Relaxed structures: Fm-3m CaO(100) on F-43m ZnS(100)

5 cells of CaO(100) on 4 of ZnS(100), with [031] along [01-1]; the film is strained by +0.2% and +0.2% in the plane and +0.1% along its normal. The learned potential PET-MAD placed the film on the substrate, for up to three pairs of terminations. DFT then relaxed up to 6 Å on each side of the interface, with the rest of the substrate held and the rest of the film rigid, and the same atoms of each slab alone.

The strained slab of Fm-3m CaO(100) alone (40 Ca and 40 O atoms), relaxed in r2SCAN+rVV10:
80
Lattice="0 7.595 0 -7.595 0 0 0 0 30.24" pbc="T T F"
Ca -4.896 0.397 6.778
O -7.175 1.157 6.799
Ca -1.858 1.916 6.778
O -4.137 2.676 6.799
Ca -6.415 3.435 6.778
O -1.099 4.195 6.799
Ca -3.377 4.954 6.778
O -5.656 5.714 6.799
Ca -0.339 6.473 6.778
O -2.618 7.233 6.799
O -4.896 0.398 9.126
Ca -7.174 1.157 9.136
O -1.858 1.917 9.126
Ca -4.136 2.676 9.136
O -6.415 3.436 9.126
Ca -1.098 4.195 9.136
O -3.377 4.955 9.126
Ca -5.655 5.714 9.136
O -0.339 6.474 9.126
Ca -2.617 7.233 9.136
Ca -4.896 0.398 11.521
O -7.175 1.158 11.521
Ca -1.858 1.917 11.521
O -4.137 2.677 11.521
Ca -6.415 3.436 11.521
O -1.099 4.196 11.521
Ca -3.377 4.955 11.521
O -5.655 5.715 11.521
Ca -0.339 6.474 11.521
O -2.618 7.234 11.521
O -4.896 0.398 13.92
Ca -7.175 1.158 13.92
O -1.858 1.917 13.92
Ca -4.137 2.677 13.92
O -6.415 3.436 13.92
Ca -1.099 4.196 13.92
O -3.377 4.955 13.92
Ca -5.655 5.715 13.92
O -0.339 6.474 13.92
Ca -2.618 7.234 13.92
Ca -4.896 0.398 16.32
O -7.175 1.158 16.32
Ca -1.858 1.917 16.32
O -4.137 2.677 16.32
Ca -6.415 3.436 16.32
O -1.099 4.196 16.32
Ca -3.377 4.955 16.32
O -5.655 5.715 16.32
Ca -0.339 6.474 16.32
O -2.618 7.234 16.32
O -4.896 0.398 18.72
Ca -7.175 1.158 18.72
O -1.858 1.917 18.72
Ca -4.137 2.677 18.72
O -6.415 3.436 18.72
Ca -1.099 4.196 18.72
O -3.377 4.955 18.72
Ca -5.655 5.715 18.72
O -0.339 6.474 18.72
Ca -2.618 7.234 18.72
Ca -4.895 0.397 21.109
O -7.176 1.157 21.1
Ca -1.857 1.916 21.109
O -4.138 2.676 21.1
Ca -6.414 3.435 21.109
O -1.1 4.196 21.1
Ca -3.376 4.954 21.109
O -5.657 5.715 21.1
Ca -0.338 6.473 21.109
O -2.619 7.234 21.1
O -4.896 0.396 23.442
O -1.859 1.915 23.442
O -6.415 3.434 23.442
O -3.377 4.953 23.442
O -0.34 6.472 23.442
Ca -7.173 1.155 23.471
Ca -4.135 2.674 23.471
Ca -1.097 4.193 23.471
Ca -5.654 5.712 23.471
Ca -2.616 7.231 23.471

The interface (40 Ca, 40 O, 28 S and 28 Zn atoms), relaxed in r2SCAN+rVV10:
136
Lattice="0 7.595 0 -7.595 0 0 0 0 51.84" pbc="T T F"
S -0.004 1.899 6.574
S -3.802 5.696 6.574
Zn -0.004 0.452 8.183
Zn -0.002 3.349 8.182
Zn -3.801 4.25 8.183
Zn -3.8 7.146 8.182
S -5.699 0.003 9.445
S -1.905 0.003 9.447
S -5.702 3.801 9.447
S -1.901 3.8 9.445
Zn -5.673 1.902 10.799
Zn -1.927 1.902 10.801
Zn -5.725 5.699 10.801
Zn -1.876 5.699 10.799
S -0.003 1.899 12.127
S -3.8 5.696 12.127
S -3.8 1.899 12.156
S -0.003 5.697 12.156
Zn -3.798 0 13.482
Zn 0 0 13.482
Zn -3.798 3.798 13.482
Zn 0 3.798 13.482
S -5.696 0 14.825
S -1.899 0 14.825
S -5.696 3.798 14.825
S -1.899 3.798 14.825
Zn -5.696 1.899 16.167
Zn -1.899 1.899 16.167
Zn -5.696 5.696 16.167
Zn -1.899 5.696 16.167
S -3.798 1.899 17.51
S 0 1.899 17.51
S -3.798 5.696 17.51
S 0 5.696 17.51
Zn -3.798 0 18.852
Zn 0 0 18.852
Zn -3.798 3.798 18.852
Zn 0 3.798 18.852
S -5.697 3.798 20.187
S -1.899 3.797 20.209
S -5.696 7.59 20.202
S -1.899 7.591 20.185
Zn -5.695 1.917 21.532
Zn -1.898 1.87 21.538
Zn -5.7 5.673 21.54
Zn -1.903 5.72 21.543
S -7.589 1.81 22.887
S -3.798 1.967 22.888
S -0.004 5.623 22.899
S -3.805 5.779 22.9
Zn -0.457 3.686 24.138
Zn -3.337 3.897 24.141
Zn -4.259 0.109 24.179
Zn -7.137 7.489 24.181
S -5.699 0.022 25.812
S -1.899 3.738 25.762
Ca -6.504 1.546 28.547
Ca -4.989 6.104 28.545
Ca -1.95 0.028 28.598
O -4.208 0.793 28.604
O -1.175 2.296 28.618
Ca -3.457 3.063 28.559
O -5.747 3.825 28.554
Ca -0.444 4.59 28.555
O -2.724 5.356 28.614
O -7.285 6.86 28.6
O -1.95 0.028 30.928
Ca -4.231 0.788 30.929
O -6.501 1.549 30.913
Ca -1.185 2.309 30.932
O -3.471 3.067 30.914
Ca -5.748 3.826 30.916
O -0.428 4.585 30.913
Ca -2.714 5.343 30.931
O -4.994 6.102 30.913
Ca -7.263 6.863 30.928
Ca -1.95 0.028 33.311
O -4.228 0.788 33.311
Ca -6.507 1.547 33.311
O -1.19 2.307 33.311
Ca -3.469 3.066 33.311
O -5.747 3.826 33.311
Ca -0.431 4.585 33.311
O -2.709 5.345 33.311
Ca -4.988 6.104 33.311
O -7.266 6.864 33.311
O -1.95 0.028 35.711
Ca -4.228 0.788 35.711
O -6.507 1.547 35.711
Ca -1.19 2.307 35.711
O -3.469 3.066 35.711
Ca -5.747 3.826 35.711
O -0.431 4.585 35.711
Ca -2.709 5.345 35.711
O -4.988 6.104 35.711
Ca -7.266 6.864 35.711
Ca -1.95 0.028 38.111
O -4.228 0.788 38.111
Ca -6.507 1.547 38.111
O -1.19 2.307 38.111
Ca -3.469 3.066 38.111
O -5.747 3.826 38.111
Ca -0.431 4.585 38.111
O -2.709 5.345 38.111
Ca -4.988 6.104 38.111
O -7.266 6.864 38.111
O -1.95 0.028 40.511
Ca -4.228 0.788 40.511
O -6.507 1.547 40.511
Ca -1.19 2.307 40.511
O -3.469 3.066 40.511
Ca -5.747 3.826 40.511
O -0.431 4.585 40.511
Ca -2.709 5.345 40.511
O -4.988 6.104 40.511
Ca -7.266 6.864 40.511
Ca -1.948 0.027 42.9
O -4.229 0.787 42.891
Ca -6.505 1.546 42.9
O -1.191 2.307 42.891
Ca -3.467 3.065 42.9
O -5.748 3.826 42.891
Ca -0.429 4.584 42.9
O -2.71 5.345 42.891
Ca -4.986 6.103 42.9
O -7.267 6.864 42.891
O -1.95 0.026 45.233
O -6.507 1.545 45.233
O -3.469 3.064 45.233
O -0.431 4.583 45.233
O -4.988 6.102 45.233
Ca -4.227 0.785 45.262
Ca -1.189 2.304 45.262
Ca -5.746 3.823 45.262
Ca -2.708 5.342 45.262
Ca -7.265 6.861 45.262
